Relaxed crystal structures

Rb2AgScCl6 (Fm-3m), relaxed in r2SCAN+rVV10:
{"group": "Fm-3m", "cell": {"a": 10.276}, "sites": [["Rb", "8c", 0.25, 0.25, 0.25], ["Ag", "4a", 0, 0, 0], ["Sc", "4b", 0.5, 0.5, 0.5], ["Cl", "24e", 0.2593, 0, 0]]}

CuScIn2Cl6 (Fm-3m), relaxed in r2SCAN:
{"group": "Fm-3m", "cell": {"a": 9.967}, "sites": [["In", "8c", 0.25, 0.25, 0.25], ["Cu", "4a", 0, 0, 0], ["Sc", "4b", 0.5, 0.5, 0.5], ["Cl", "24e", 0.2506, 0, 0]]}

ScIn2GaBr6 (Fm-3m), relaxed in r2SCAN:
{"group": "Fm-3m", "cell": {"a": 11.09}, "sites": [["In", "8c", 0.25, 0.25, 0.25], ["Ga", "4a", 0, 0, 0], ["Sc", "4b", 0.5, 0.5, 0.5], ["Br", "24e", 0.2626, 0, 0]]}

AgScIn2Br6 (Fm-3m), relaxed in r2SCAN:
{"group": "Fm-3m", "cell": {"a": 10.834}, "sites": [["In", "8c", 0.25, 0.25, 0.25], ["Ag", "4a", 0, 0, 0], ["Sc", "4b", 0.5, 0.5, 0.5], ["Br", "24e", 0.2572, 0, 0]]}

LiScIn2Br6 (Fm-3m), relaxed in r2SCAN+rVV10:
{"group": "Fm-3m", "cell": {"a": 10.498}, "sites": [["In", "8c", 0.25, 0.25, 0.25], ["Li", "4a", 0, 0, 0], ["Sc", "4b", 0.5, 0.5, 0.5], ["Br", "24e", 0.2508, 0, 0]]}
